Relaxed point defects in InGa3Sb4 (Pmn21)

Each is one defect in a periodic cell, named by the atoms that it adds and removes. Nearby atoms may have rearranged, and its site needn't be the most stable one. Unless it was free, the lattice is the bulk crystal's, which may come from another functional.

One Sb vacancy (Ga18In6Sb23, charge -3), loosely relaxed in r2SCAN+rVV10:
47
Lattice="0 7.5743 -7.2172 8.741 0 -7.2172 -8.741 -7.5743 -7.2172" pbc="T T T"
Sb -0.007 -1.139 -18.837
Ga -0.016 1.418 -18.034
Sb 2.217 -2.453 -15.371
Sb -2.225 -2.447 -15.377
Sb 0.032 1.512 -15.387
Sb 6.471 5.026 -15.423
Sb -0.01 -6.115 -15.343
Sb -4.368 1.301 -15.185
Sb 4.395 1.317 -15.228
Ga -2.212 -4.926 -14.406
Ga -4.389 -1.269 -14.418
Ga -2.186 2.596 -14.302
Ga 2.264 2.633 -14.322
In -0.001 -1.071 -14.213
Sb -4.425 -1.317 -11.755
Sb 6.674 2.608 -11.788
Sb 4.377 6.212 -11.782
Sb -2.125 -4.85 -11.74
Sb 2.052 -4.795 -11.75
Sb 4.444 -1.36 -11.748
Sb -1.848 2.296 -11.672
Sb 1.876 2.401 -11.72
Ga -0.012 -1.39 -11.616
In -4.38 1.409 -10.863
In 4.326 1.355 -10.857
Ga 2.189 4.916 -10.882
In -4.388 -6.27 -10.792
Ga -6.608 -2.496 -10.809
Ga -2.141 -2.304 -10.784
Ga 2.117 -2.25 -10.778
Ga 6.568 5.09 -10.818
Sb -0.022 1.44 -8.541
Sb 2.279 5.015 -8.194
Sb -2.293 -2.518 -8.125
Sb 2.283 -2.48 -8.124
Sb 4.373 1.332 -8.004
Ga -6.545 -4.924 -7.186
Ga -4.38 -1.226 -7.191
Ga 4.406 -1.222 -7.225
In -0.02 -1.077 -7.229
Ga -2.082 2.52 -7.247
Ga 2.067 2.511 -7.243
In 0 6.355 -7.231
Sb 2.061 2.585 -4.559
Sb 0.016 -1.258 -4.389
Ga -2.139 -2.71 -3.674
Ga -0.023 1.278 -3.56

One Sb vacancy (Ga18In6Sb23, charge +1), relaxed in r2SCAN+rVV10:
47
Lattice="0 7.5743 -7.2172 8.741 0 -7.2172 -8.741 -7.5743 -7.2172" pbc="T T T"
Sb -0.009 -1.345 -18.814
Ga -0.013 1.246 -18.566
Sb 0.009 -6.17 -15.382
Sb 6.471 4.974 -15.387
Sb -2.142 -2.33 -15.319
Sb 2.111 -2.319 -15.329
Sb 4.457 1.109 -15.193
Sb -4.395 1.275 -15.216
In -0.032 -0.234 -14.597
Ga -2.153 -4.916 -14.473
Ga -4.407 -1.28 -14.439
Ga -2.043 2.256 -14.437
Ga 2.164 2.286 -14.429
Sb -2.169 -4.97 -11.808
Sb 2.165 -4.985 -11.789
Sb -4.376 -1.424 -11.784
Sb 4.384 -1.44 -11.768
Sb 0.002 -1.192 -11.771
Sb -2.056 2.523 -11.775
Sb 2.055 2.527 -11.783
Sb 4.349 6.149 -11.792
Sb 6.624 2.564 -11.717
In -4.41 -6.367 -10.809
Ga -2.131 -2.489 -10.846
Ga 2.123 -2.504 -10.839
In -4.329 1.197 -10.8
In 4.334 1.211 -10.816
Ga 2.143 5.009 -10.845
Ga -6.533 -2.546 -10.744
Ga -0.009 1.237 -10.724
Ga 6.49 5.033 -10.738
Sb -2.199 -2.8 -8.197
Sb 2.222 -2.748 -8.185
Sb 2.277 4.961 -8.185
Sb -0.005 1.336 -8.092
Sb 4.365 1.228 -7.993
Ga -6.593 -4.849 -7.236
Ga -4.315 -1.443 -7.206
Ga 4.355 -1.365 -7.226
In -0.014 -1.336 -7.192
Ga 2.203 2.521 -7.169
In 0.016 6.317 -7.216
Ga -2.176 2.542 -7.147
Sb 2.085 2.573 -4.522
Sb -0.013 -1.248 -4.38
Ga -2.171 -2.573 -3.605
Ga -0.018 1.283 -3.594

One Sb vacancy (Ga18In6Sb23, charge -1), relaxed in r2SCAN+rVV10:
47
Lattice="0 7.5743 -7.2172 8.741 0 -7.2172 -8.741 -7.5743 -7.2172" pbc="T T T"
Sb -0.016 -1.349 -18.964
Ga 0.016 1.087 -17.928
Sb -0.004 -6.17 -15.39
Sb 6.461 4.973 -15.405
Sb -2 -2.257 -15.29
Sb 1.982 -2.239 -15.34
In 0.023 0.671 -15.296
Sb 4.438 1.158 -15.194
Sb -4.446 1.291 -15.195
Ga -2.114 -4.87 -14.394
Ga -4.331 -1.276 -14.41
Ga -2.093 2.287 -14.395
Ga 2.135 2.297 -14.385
Sb -0.021 -1.274 -11.948
Sb 2.04 -5.074 -11.767
Sb -4.359 -1.472 -11.751
Sb 4.316 -1.494 -11.771
Sb -2.02 -5.088 -11.742
Sb -2.082 2.497 -11.75
Sb 2.087 2.498 -11.749
Sb 6.624 2.524 -11.736
Sb 4.384 6.121 -11.741
In -4.357 -6.358 -10.798
Ga -6.597 -2.562 -10.766
Ga -2.081 -2.579 -10.834
Ga 2.029 -2.582 -10.827
Ga -0.012 1.124 -10.799
In -4.387 1.189 -10.813
In 4.348 1.151 -10.79
Ga 2.155 4.974 -10.823
Ga 6.572 5 -10.719
Sb -2.267 -2.785 -8.173
Sb 2.229 -2.739 -8.158
Sb 2.335 4.951 -8.184
Sb 0.011 1.307 -8.139
Sb 4.424 1.238 -7.965
In 0.04 6.297 -7.293
Ga -6.637 -4.809 -7.203
Ga -4.396 -1.397 -7.222
In -0.037 -1.352 -7.184
Ga 4.368 -1.354 -7.174
Ga -2.15 2.528 -7.177
Ga 2.222 2.497 -7.184
Sb 2.105 2.533 -4.531
Sb -0.019 -1.285 -4.365
Ga -2.213 -2.607 -3.615
Ga -0.013 1.26 -3.596

One Sb vacancy (Ga18In6Sb23, charge -2, atomic moments summing to 0.6 μB), relaxed in r2SCAN+rVV10:
47
Lattice="0 7.5743 -7.2172 8.741 0 -7.2172 -8.741 -7.5743 -7.2172" pbc="T T T"
Sb -0.013 -1.149 -18.847
Ga 0.008 1.401 -18.055
Sb 2.218 -2.452 -15.372
Sb -2.227 -2.446 -15.385
Sb 0.028 1.499 -15.412
Sb 6.473 5.026 -15.418
Sb -0.007 -6.111 -15.336
Sb -4.362 1.306 -15.179
Sb 4.397 1.313 -15.205
Ga -2.204 -4.916 -14.412
Ga -4.377 -1.262 -14.419
Ga -2.164 2.597 -14.326
Ga 2.239 2.634 -14.344
In -0.003 -1.073 -14.24
Sb -2.098 -4.853 -11.75
Sb 2.106 -4.816 -11.751
Sb -4.408 -1.33 -11.757
Sb 6.638 2.608 -11.781
Sb 4.363 6.21 -11.788
Sb 4.415 -1.38 -11.746
Sb -1.795 2.344 -11.694
Sb 1.829 2.417 -11.743
Ga -0.01 -1.388 -11.647
Ga 2.156 4.93 -10.871
In -4.387 -6.269 -10.79
Ga -6.613 -2.489 -10.803
Ga -2.135 -2.325 -10.762
Ga 2.108 -2.301 -10.763
In 4.299 1.316 -10.834
In -4.326 1.364 -10.831
Ga 6.552 5.089 -10.821
Sb -0.028 1.444 -8.541
Sb 2.281 5.02 -8.19
Sb -2.288 -2.512 -8.113
Sb 2.272 -2.477 -8.118
Sb 4.365 1.332 -7.99
Ga -6.537 -4.919 -7.189
Ga -4.385 -1.23 -7.184
Ga 4.404 -1.222 -7.228
In -0.02 -1.06 -7.223
Ga -2.081 2.527 -7.237
Ga 2.063 2.521 -7.239
In 0.004 6.358 -7.237
Sb 2.06 2.6 -4.558
Sb 0.005 -1.226 -4.389
Ga -2.132 -2.689 -3.657
Ga -0.038 1.301 -3.548

One Ga vacancy (Ga17In6Sb24, charge -3), relaxed in r2SCAN+rVV10:
47
Lattice="0 7.5743 -7.2172 8.741 0 -7.2172 -8.741 -7.5743 -7.2172" pbc="T T T"
Sb 0.015 -1.221 -18.826
Ga 0.077 1.349 -18.035
Sb -2.232 -2.606 -15.363
Sb 0.007 1.355 -15.375
Sb 6.519 5.055 -15.405
Sb 0.226 -6.009 -15.293
Sb 4.375 1.261 -15.247
Sb -4.585 1.376 -15.096
Ga -2.114 -5.129 -14.467
In 0.161 -1.343 -14.486
Ga -4.278 -1.189 -14.491
Ga -2.253 2.451 -14.504
Ga 2.191 2.535 -14.429
Sb 2.025 -5.014 -12.117
Sb -2.095 -5.043 -11.783
Sb -4.369 -1.378 -11.81
Sb 4.344 -1.424 -11.821
Sb -2.147 2.533 -11.812
Sb 2.072 2.56 -11.769
Sb 6.637 2.555 -11.782
Sb 4.38 6.205 -11.756
Sb 0.031 -1.273 -11.63
In -4.54 1.313 -10.872
Ga 2.161 -2.695 -10.85
Ga -2.187 -2.543 -10.849
In 4.349 1.216 -10.811
Ga -0.055 1.27 -10.839
Ga 2.171 5.036 -10.795
Ga 6.577 5.038 -10.801
In -4.377 -6.295 -10.682
Ga -6.551 -2.507 -10.725
Sb -2.277 -2.581 -8.181
Sb 2.296 -2.567 -8.177
Sb -0.012 1.408 -8.181
Sb -6.383 -2.876 -8.096
Sb 2.317 5.047 -8.136
Sb 4.358 1.247 -7.983
Ga -4.444 -1.313 -7.297
In 0.003 -1.258 -7.218
Ga 4.389 -1.299 -7.202
Ga -2.209 2.575 -7.226
Ga 2.184 2.571 -7.183
In 0.036 6.469 -7.231
Sb 2.072 2.576 -4.531
Sb 0.004 -1.228 -4.391
Ga -2.193 -2.556 -3.644
Ga -0.042 1.298 -3.48

One Ga vacancy (Ga17In6Sb24, charge -2, atomic moments summing to 0.5 μB), relaxed in r2SCAN+rVV10:
47
Lattice="0 7.5743 -7.2172 8.741 0 -7.2172 -8.741 -7.5743 -7.2172" pbc="T T T"
Sb 0.014 -1.213 -18.815
Ga 0.084 1.361 -18.037
Sb -2.255 -2.577 -15.372
Sb 0.016 1.339 -15.381
Sb 6.514 5.043 -15.395
Sb 0.194 -5.979 -15.299
Sb 4.364 1.226 -15.25
Sb -4.572 1.415 -15.126
Ga -2.152 -5.099 -14.457
In 0.127 -1.354 -14.458
Ga -4.319 -1.179 -14.467
Ga -2.238 2.455 -14.486
Ga 2.194 2.524 -14.421
Sb 2.023 -5.01 -12.141
Sb -2.099 -5.032 -11.786
Sb -4.365 -1.368 -11.801
Sb 4.35 -1.433 -11.802
Sb -2.149 2.528 -11.802
Sb 2.072 2.559 -11.766
Sb 6.633 2.554 -11.785
Sb 4.381 6.204 -11.756
Sb 0.044 -1.274 -11.616
In -4.547 1.328 -10.869
Ga 2.17 -2.705 -10.839
Ga -6.548 -2.538 -10.775
Ga -2.173 -2.532 -10.846
In 4.348 1.216 -10.816
Ga -0.052 1.271 -10.838
Ga 2.175 5.033 -10.8
Ga 6.576 5.034 -10.807
In -4.373 -6.296 -10.706
Sb -2.23 -2.587 -8.181
Sb 2.306 -2.58 -8.174
Sb -0.012 1.403 -8.183
Sb -6.383 -2.836 -8.136
Sb 2.303 5.057 -8.144
Sb 4.348 1.245 -7.991
Ga -4.387 -1.356 -7.262
In 0.033 -1.252 -7.203
Ga 4.392 -1.297 -7.199
Ga -2.208 2.556 -7.225
Ga 2.179 2.575 -7.195
In 0.03 6.477 -7.221
Sb 2.062 2.549 -4.551
Sb 0.004 -1.232 -4.381
Ga -2.189 -2.562 -3.632
Ga -0.053 1.29 -3.482

One In vacancy (Ga18In5Sb24, charge -3), relaxed in r2SCAN+rVV10:
47
Lattice="0 7.5743 -7.2172 8.741 0 -7.2172 -8.741 -7.5743 -7.2172" pbc="T T T"
Sb 0.002 -1.234 -18.807
Ga -0.004 1.317 -17.936
Sb 0.025 -6.145 -15.369
Sb 6.472 5.023 -15.396
Sb 1.949 -2.363 -15.27
Sb 0.028 1.032 -15.291
Sb -1.934 -2.381 -15.235
Sb -4.355 1.237 -15.18
Sb 4.363 1.221 -15.212
Ga -2.174 -4.902 -14.46
Ga -4.237 -1.358 -14.45
Ga -2.061 2.474 -14.514
Ga 2.099 2.49 -14.514
Sb -0.028 -1.258 -12.005
Sb -2.086 -5.009 -11.779
Sb 2.076 -4.996 -11.801
Sb -4.357 -1.422 -11.776
Sb 4.33 -1.423 -11.807
Sb -2.074 2.539 -11.816
Sb 2.057 2.537 -11.823
Sb 6.639 2.585 -11.77
Sb 4.388 6.166 -11.761
Ga -2.088 -2.486 -10.854
Ga 2.032 -2.486 -10.87
Ga -0.024 1.149 -10.873
In -4.375 -6.315 -10.786
In 4.344 1.234 -10.837
In -4.388 1.253 -10.834
Ga 2.168 4.999 -10.833
Ga -6.557 -2.517 -10.695
Ga 6.561 5.038 -10.666
Sb -2.296 -2.59 -8.193
Sb 2.256 -2.568 -8.196
Sb 0.004 1.391 -8.199
Sb 2.315 5.02 -8.169
Sb 4.416 1.26 -8
Ga -6.497 -4.885 -7.267
Ga -4.472 -1.38 -7.279
In -0.03 -1.261 -7.212
Ga 4.354 -1.293 -7.208
Ga -2.197 2.531 -7.225
Ga 2.21 2.54 -7.218
In 0.024 6.348 -7.188
Sb 2.094 2.594 -4.554
Sb -0.012 -1.247 -4.381
Ga -2.218 -2.564 -3.624
Ga -0.012 1.303 -3.59

One interstitial Sb atom (Ga18In6Sb25, charge +1), relaxed in r2SCAN+rVV10:
49
Lattice="0 7.5743 -7.2172 8.741 0 -7.2172 -8.741 -7.5743 -7.2172" pbc="T T T"
Sb -0.098 -1.2 -18.771
Ga -0.029 1.37 -18.068
Sb -0.007 -6.248 -15.364
Sb -2.38 -2.657 -15.399
Sb -0.012 1.414 -15.444
Sb 6.479 4.955 -15.318
Sb -4.372 1.183 -15.193
Sb 4.373 1.175 -15.154
In 0.005 -1.323 -14.804
Ga -2.197 -5.109 -14.423
Ga -4.422 -1.334 -14.378
Ga -2.207 2.483 -14.413
Ga 2.193 2.469 -14.404
Sb 1.396 -0.682 -12.22
Sb -1.405 -0.569 -12.19
Sb 2.1 -5.013 -11.797
Sb -2.103 -4.946 -11.79
Sb 6.668 2.562 -11.765
Sb 2.201 2.681 -11.758
Sb 4.371 6.248 -11.773
Sb 4.589 -1.482 -11.682
Sb -4.608 -1.44 -11.74
Sb -2.125 2.532 -11.744
In -4.351 -6.269 -10.785
Ga -6.756 -2.603 -10.831
Ga 2.329 -2.617 -10.752
In 4.414 1.216 -10.779
Ga 6.488 5.034 -10.837
Ga 2.226 5.126 -10.77
Ga -2.402 -2.546 -10.733
In -4.45 1.198 -10.747
Ga 0.112 1.424 -10.743
Sb -6.377 -2.669 -8.204
Sb -2.277 -2.601 -8.118
Sb 2.294 -2.638 -8.139
Sb 0.001 1.307 -8.128
Sb 2.252 4.953 -8.136
Sb 4.368 1.181 -7.972
Ga -6.553 -5.104 -7.21
In 0.025 -1.335 -7.19
Ga 4.367 -1.341 -7.194
Ga -2.192 2.482 -7.192
Ga 2.196 2.48 -7.203
Ga -4.34 -1.337 -7.114
In 0 6.269 -7.136
Sb 2.073 2.525 -4.558
Sb 0.078 -1.222 -4.383
Ga -0.011 1.285 -3.573
Ga -1.991 -2.551 -3.496

One interstitial Sb atom (Ga18In6Sb25, charge +3), relaxed in r2SCAN+rVV10:
49
Lattice="0 7.5743 -7.2172 8.741 0 -7.2172 -8.741 -7.5743 -7.2172" pbc="T T T"
Sb -0.042 -1.335 -18.879
Ga -0.023 1.146 -18.063
Sb 0.006 -6.185 -15.408
Sb -2.304 -2.553 -15.418
Sb 6.451 5.003 -15.406
Sb 0.019 1.356 -15.338
Sb -4.379 1.23 -15.197
Sb 4.411 1.295 -15.229
Ga -2.139 -5.006 -14.461
Ga -4.402 -1.301 -14.507
In 0.014 -1.39 -14.421
Ga -2.225 2.502 -14.409
Ga 2.246 2.546 -14.398
Sb -4.571 -1.302 -11.878
Sb -2.129 -5.022 -11.785
Sb 2.084 -4.987 -11.803
Sb 4.564 -1.32 -11.842
Sb -2.093 2.539 -11.78
Sb 2.111 2.536 -11.774
Sb 6.68 2.564 -11.782
Sb 4.351 6.162 -11.765
Sb -0.029 -1.188 -11.589
Ga -2.475 -2.46 -10.911
Ga 2.388 -2.428 -10.939
In -4.422 -6.352 -10.782
Ga -6.629 -2.584 -10.844
In -4.387 1.296 -10.793
In 4.411 1.302 -10.802
Ga -0.003 1.356 -10.767
Ga 2.17 4.997 -10.843
Ga 6.522 5.008 -10.841
Sb 0.004 -3.601 -9.733
Sb -6.421 -2.582 -8.209
Sb -2.331 -2.571 -8.167
Sb 2.354 -2.535 -8.17
Sb 0.021 1.421 -8.151
Sb 2.256 5.003 -8.212
Sb 4.4 1.318 -7.997
Ga -6.563 -5.037 -7.252
Ga -4.452 -1.188 -7.217
In -0.001 -1.192 -7.159
Ga 4.495 -1.169 -7.165
Ga -2.161 2.562 -7.193
Ga 2.212 2.572 -7.212
In -0.005 6.327 -7.249
Sb 2.103 2.55 -4.579
Sb 0.026 -1.25 -4.369
Ga -2.104 -2.586 -3.598
Ga 0.01 1.291 -3.611

One interstitial Sb atom (Ga18In6Sb25, charge -1), loosely relaxed in r2SCAN+rVV10:
49
Lattice="0 7.5743 -7.2172 8.741 0 -7.2172 -8.741 -7.5743 -7.2172" pbc="T T T"
Sb 0.061 -1.192 -18.903
Ga 0.305 1.389 -18.36
Sb 0.397 2.709 -16.102
Sb -1.361 0.656 -15.709
Sb -0.18 -6.11 -15.471
Sb 2.265 -2.312 -15.513
Sb -2.318 -2.543 -15.391
Sb 6.524 5.092 -15.43
Sb 4.484 1.271 -15.266
Ga -2.363 -5 -14.516
Ga -4.436 -1.246 -14.479
Ga 2.388 2.593 -14.468
In -0.017 -1.248 -14.273
Ga -2.617 2.468 -14.314
Sb 2.335 -4.866 -12.119
Sb -1.97 -5.011 -11.916
Sb -4.318 -1.388 -11.835
Sb 4.42 -1.328 -11.818
Sb -2.053 2.586 -11.754
Sb 2.139 2.56 -11.848
Sb 6.72 2.636 -11.836
Sb 4.43 6.207 -11.776
Sb 0.055 -1.278 -11.494
Ga -6.541 -2.504 -10.933
In -4.342 1.263 -10.863
Ga 0.047 1.295 -10.853
In 4.441 1.315 -10.866
Ga 2.202 5.031 -10.885
In -4.193 -6.309 -10.772
Ga -2.166 -2.597 -10.832
Ga 2.27 -2.555 -10.803
Ga 6.618 5.094 -10.813
Sb -2.294 -2.669 -8.167
Sb -0.006 1.368 -8.202
Sb 2.276 4.985 -8.228
Sb 2.475 -2.449 -8.15
Sb 4.287 1.287 -8.056
Sb -4.801 -6.274 -8.028
Ga -6.812 -4.778 -7.484
In 0.034 -1.317 -7.267
Ga -2.137 2.611 -7.272
In 0.064 6.397 -7.271
Ga -4.295 -1.265 -7.238
Ga 4.515 -1.16 -7.187
Ga 2.129 2.549 -7.202
Sb 2.201 2.555 -4.557
Sb 0.04 -1.222 -4.441
Ga 0.044 1.324 -3.672
Ga -2.156 -2.494 -3.638

One interstitial Sb atom (Ga18In6Sb25, charge -3), loosely relaxed in r2SCAN+rVV10:
49
Lattice="0 7.5743 -7.2172 8.741 0 -7.2172 -8.741 -7.5743 -7.2172" pbc="T T T"
Sb 0.058 -1.242 -18.572
Ga -0.117 1.78 -18.083
Sb -2.212 -2.499 -15.499
Sb -0.064 1.53 -15.457
Sb 0.057 -6.163 -15.325
Sb 6.513 5.074 -15.292
Sb 4.36 1.24 -15.154
Sb -4.32 1.226 -15.128
In 0.17 -1.176 -14.654
Ga 2.157 2.596 -14.482
Ga -4.303 -1.341 -14.429
Ga -2.083 -4.868 -14.332
Ga -2.212 2.622 -14.326
Sb -2.278 -6.572 -12.272
Sb -1.017 -3.517 -12.035
Sb -4.607 -1.408 -11.811
Sb 0.345 -1.07 -11.828
Sb 6.691 2.527 -11.76
Sb 2.133 2.559 -11.821
Sb 2.244 -5 -11.743
Sb 4.535 -1.402 -11.71
Sb -2.061 2.506 -11.688
Sb 4.325 6.323 -11.732
Ga -6.697 -2.845 -10.972
Ga 6.492 5.052 -10.955
Ga 2.327 -2.509 -10.869
In 4.383 1.247 -10.826
Ga 0.078 1.332 -10.789
Ga 2.26 4.982 -10.805
In -4.334 1.17 -10.74
In -4.08 -5.396 -10.5
Ga -3.043 -3.026 -10.525
Sb -6.326 -2.619 -8.283
Sb 2.296 -2.518 -8.213
Sb 0.014 1.45 -8.158
Sb -2.231 -2.476 -8.1
Sb 2.273 5.039 -8.135
Sb 4.432 1.287 -8.046
Ga -6.48 -5.01 -7.166
Ga 4.355 -1.267 -7.156
In 0.069 -1.186 -7.164
Ga 2.258 2.541 -7.245
Ga -2.198 2.572 -7.187
Ga -4.342 -1.309 -7.122
In 0.042 6.361 -6.957
Sb 2.193 2.208 -4.619
Sb 0.061 -1.315 -4.34
Ga -2.081 -2.589 -3.508
Ga 0.014 1.224 -3.535

One interstitial Sb atom (Ga18In6Sb25, charge +2, atomic moments summing to 0.5 μB), relaxed in r2SCAN+rVV10:
49
Lattice="0 7.5743 -7.2172 8.741 0 -7.2172 -8.741 -7.5743 -7.2172" pbc="T T T"
Sb -0.044 -1.342 -18.872
Ga -0.077 1.15 -18.09
Sb -0.008 -6.179 -15.411
Sb -2.289 -2.549 -15.407
Sb 6.495 5.035 -15.393
Sb 0.024 1.359 -15.336
Sb -4.39 1.25 -15.189
Sb 4.412 1.3 -15.23
Ga -2.179 -5.012 -14.48
Ga -4.392 -1.288 -14.504
In 0.028 -1.383 -14.409
Ga -2.223 2.52 -14.413
Ga 2.252 2.582 -14.413
Sb -4.571 -1.311 -11.88
Sb -2.175 -5.037 -11.821
Sb 2.061 -4.973 -11.793
Sb 4.541 -1.335 -11.844
Sb -2.111 2.545 -11.777
Sb 2.099 2.551 -11.783
Sb 6.647 2.56 -11.792
Sb 4.379 6.176 -11.731
Sb -0.035 -1.207 -11.578
Ga -6.63 -2.589 -10.85
Ga -2.458 -2.489 -10.936
Ga 2.375 -2.41 -10.862
In -4.438 -6.34 -10.774
In -4.408 1.288 -10.8
Ga -0.01 1.348 -10.778
In 4.38 1.287 -10.805
Ga 2.181 5.01 -10.845
Ga 6.526 5.001 -10.822
Sb 0.027 -3.677 -9.743
Sb -6.411 -2.573 -8.212
Sb -2.303 -2.557 -8.194
Sb 0.018 1.419 -8.155
Sb 2.286 4.993 -8.214
Sb 2.418 -2.479 -8.13
Sb 4.39 1.276 -8.004
Ga -6.58 -5.028 -7.245
Ga -4.418 -1.197 -7.227
In 0.043 -1.207 -7.185
Ga -2.156 2.581 -7.212
Ga 2.223 2.556 -7.216
In 0.041 6.329 -7.246
Ga 4.514 -1.196 -7.122
Sb 2.076 2.539 -4.582
Sb 0.024 -1.251 -4.382
Ga -2.114 -2.576 -3.589
Ga -0.021 1.289 -3.618

One interstitial Sb atom (Ga18In6Sb25, charge -2, atomic moments summing to 0.5 μB), relaxed in r2SCAN+rVV10:
49
Lattice="0 7.5743 -7.2172 8.741 0 -7.2172 -8.741 -7.5743 -7.2172" pbc="T T T"
Sb 0.032 -1.236 -18.682
Ga -0.029 1.477 -18.07
Sb -2.182 -2.476 -15.462
Sb 0.081 -6.165 -15.384
Sb -0.042 1.486 -15.424
Sb 6.522 5.073 -15.323
Sb 4.391 1.248 -15.164
Sb -4.318 1.232 -15.098
Ga -2.105 -4.941 -14.469
In 0.156 -1.161 -14.463
Ga 2.185 2.586 -14.49
Ga -4.306 -1.342 -14.425
Ga -2.192 2.627 -14.335
Sb -2.367 -6.6 -12.293
Sb -1.019 -3.784 -12.1
Sb -4.464 -1.38 -11.787
Sb 2.151 2.579 -11.826
Sb 6.695 2.582 -11.757
Sb 2.251 -5.007 -11.724
Sb 4.485 -1.381 -11.725
Sb 0.129 -1.144 -11.652
Sb -2.007 2.568 -11.702
Sb 4.289 6.315 -11.735
Ga 2.261 -2.48 -10.879
Ga 6.467 5.09 -10.905
Ga -6.596 -2.636 -10.85
In 4.399 1.274 -10.824
Ga 0.111 1.352 -10.792
Ga 2.207 4.994 -10.812
In -4.259 1.226 -10.748
In -4.187 -5.473 -10.498
Ga -3.011 -3.154 -10.546
Sb -6.355 -2.573 -8.187
Sb 2.31 -2.528 -8.222
Sb 0.026 1.459 -8.158
Sb 2.293 5.034 -8.155
Sb -2.212 -2.492 -8.135
Sb 4.395 1.261 -8.022
Ga -6.483 -5.01 -7.151
In 0.079 -1.189 -7.204
Ga -2.181 2.582 -7.188
Ga 2.243 2.564 -7.225
Ga -4.3 -1.294 -7.141
Ga 4.37 -1.311 -7.149
In 0.055 6.366 -7.064
Sb 2.117 2.45 -4.595
Sb 0.045 -1.268 -4.38
Ga 0.023 1.262 -3.589
Ga -2.104 -2.535 -3.538

One interstitial Ga atom (Ga19In6Sb24, charge +1), relaxed in r2SCAN+rVV10:
49
Lattice="0 7.5743 -7.2172 8.741 0 -7.2172 -8.741 -7.5743 -7.2172" pbc="T T T"
Sb -0.022 -1.302 -18.882
Ga -0.01 1.213 -18.097
Sb 0.011 -6.194 -15.417
Sb -2.289 -2.584 -15.426
Sb 0.016 1.34 -15.397
Sb 6.47 5.015 -15.441
Sb 4.395 1.259 -15.253
Sb -4.364 1.229 -15.238
Ga -2.173 -5.049 -14.475
Ga -4.375 -1.304 -14.492
Ga -2.199 2.523 -14.465
In 0.004 -1.336 -14.434
Ga 2.224 2.533 -14.44
Sb -4.468 -1.361 -11.851
Sb -2.119 -5.024 -11.812
Sb 2.095 -4.987 -11.82
Sb 4.448 -1.362 -11.839
Sb -2.098 2.549 -11.822
Sb 2.103 2.54 -11.804
Sb 6.661 2.553 -11.82
Sb 4.368 6.164 -11.802
Sb -0.013 -1.224 -11.618
Ga -6.601 -2.571 -10.855
Ga -2.306 -2.487 -10.898
Ga 2.261 -2.476 -10.884
Ga 2.172 5.01 -10.871
Ga 6.537 5.006 -10.855
In -4.404 -6.345 -10.831
In -4.387 1.269 -10.836
Ga -0.013 1.317 -10.835
In 4.391 1.27 -10.834
Ga -0.014 -3.728 -9.7
Sb -6.44 -2.575 -8.213
Sb -2.293 -2.551 -8.198
Sb 2.311 -2.551 -8.181
Sb 0.013 1.412 -8.197
Sb 2.287 5.002 -8.231
Sb 4.384 1.254 -8.027
Ga -6.543 -5.036 -7.258
In 0.016 6.305 -7.259
Ga -4.393 -1.262 -7.242
Ga 4.424 -1.262 -7.225
In 0.006 -1.213 -7.206
Ga -2.177 2.559 -7.249
Ga 2.213 2.556 -7.247
Sb 2.092 2.552 -4.603
Sb 0.009 -1.247 -4.402
Ga -2.159 -2.562 -3.646
Ga -0.003 1.29 -3.628

Sb in place of one Ga atom (Ga35In12Sb49, charge +2), relaxed in r2SCAN+rVV10:
96
Lattice="8.741 7.5743 -7.2172 -8.741 7.5743 -7.2172 0 15.1485 7.2172" pbc="T T T"
Sb 0.008 13.725 -11.661
Ga -2.252 12.564 -10.793
Ga 2.267 12.561 -10.793
Sb 0.004 16.426 -10.811
Sb 0.007 8.969 -8.167
Sb -2.28 12.567 -8.159
Sb 2.296 12.564 -8.158
Sb 2.276 20.18 -8.151
Sb 0.008 24.123 -8.174
Sb -2.255 20.177 -8.149
Sb -4.351 8.789 -7.995
Sb 4.368 8.79 -7.994
Sb -4.38 16.367 -7.979
Sb 4.399 16.363 -7.977
Sb 0.011 16.546 -7.973
Ga -6.531 10.116 -7.285
Ga 6.551 10.117 -7.287
In 0.011 29.04 -7.294
Ga -2.182 10.106 -7.207
Ga 2.197 10.104 -7.207
Ga -4.369 13.845 -7.203
In 0.009 13.823 -7.175
Ga 4.383 13.841 -7.201
Ga -2.259 17.737 -7.188
Ga 2.283 17.739 -7.19
In 0.01 21.505 -7.176
Sb -4.348 6.173 -4.576
Sb 4.359 6.175 -4.575
Sb -6.499 10.243 -4.604
Sb -2.086 10.157 -4.56
Sb 2.095 10.157 -4.561
Sb 6.508 10.247 -4.607
Sb -4.356 13.749 -4.556
Sb 4.367 13.75 -4.554
Sb -6.632 17.724 -4.566
Sb 6.643 17.724 -4.565
Sb -4.361 21.325 -4.564
Sb 4.377 21.326 -4.56
Sb -2.092 25.278 -4.564
Sb 2.103 25.277 -4.57
Sb -2.1 17.724 -4.544
Sb 2.109 17.724 -4.546
Sb 0.004 6.358 -4.393
Sb 0.005 13.923 -4.366
Sb 0.007 21.503 -4.37
Ga -2.152 5.032 -3.613
Ga 2.165 5.032 -3.615
In -4.3 8.776 -3.558
In 4.314 8.779 -3.559
Ga 0.006 8.876 -3.605
Ga -2.165 12.605 -3.588
Ga 2.179 12.605 -3.589
Ga -6.574 12.693 -3.565
Ga 6.588 12.695 -3.563
In -4.375 16.393 -3.58
In 4.387 16.395 -3.58
Ga 0.005 16.454 -3.604
Ga -6.554 20.181 -3.619
Ga -2.169 20.194 -3.599
Ga 2.186 20.194 -3.601
Ga 6.572 20.18 -3.614
In -4.372 23.957 -3.593
Ga 0.007 24.025 -3.594
In 4.383 23.959 -3.593
Sb 0.01 1.392 -0.963
Sb -2.26 5.016 -0.961
Sb 2.279 5.015 -0.965
Sb 0.01 8.974 -0.959
Sb 0.008 16.544 -0.955
Sb -6.444 20.134 -0.967
Sb 2.277 20.149 -0.952
Sb 6.464 20.133 -0.962
Sb -2.261 12.581 -0.943
Sb 2.281 12.58 -0.946
Sb -2.256 20.148 -0.95
Sb -4.357 16.376 -0.771
Sb 4.374 16.377 -0.77
In 0.011 6.345 0.008
Ga -2.171 10.126 0.006
Ga 2.19 10.127 0.005
Ga -4.351 13.858 0.012
In 0.011 13.912 0.023
Ga 4.371 13.859 0.007
Ga -6.536 17.683 -0.003
Ga -2.182 17.692 0.007
Ga 2.198 17.693 0.006
Ga 6.555 17.683 0.004
Ga -4.36 21.413 -0.008
Ga 4.378 21.414 -0.007
In 0.011 21.481 0.014
Sb -2.096 17.724 2.66
Sb 2.107 17.723 2.659
Sb 0.006 6.39 2.821
Sb 0.007 13.921 2.841
Ga 0.006 8.91 3.614
Ga 0.007 16.451 3.593
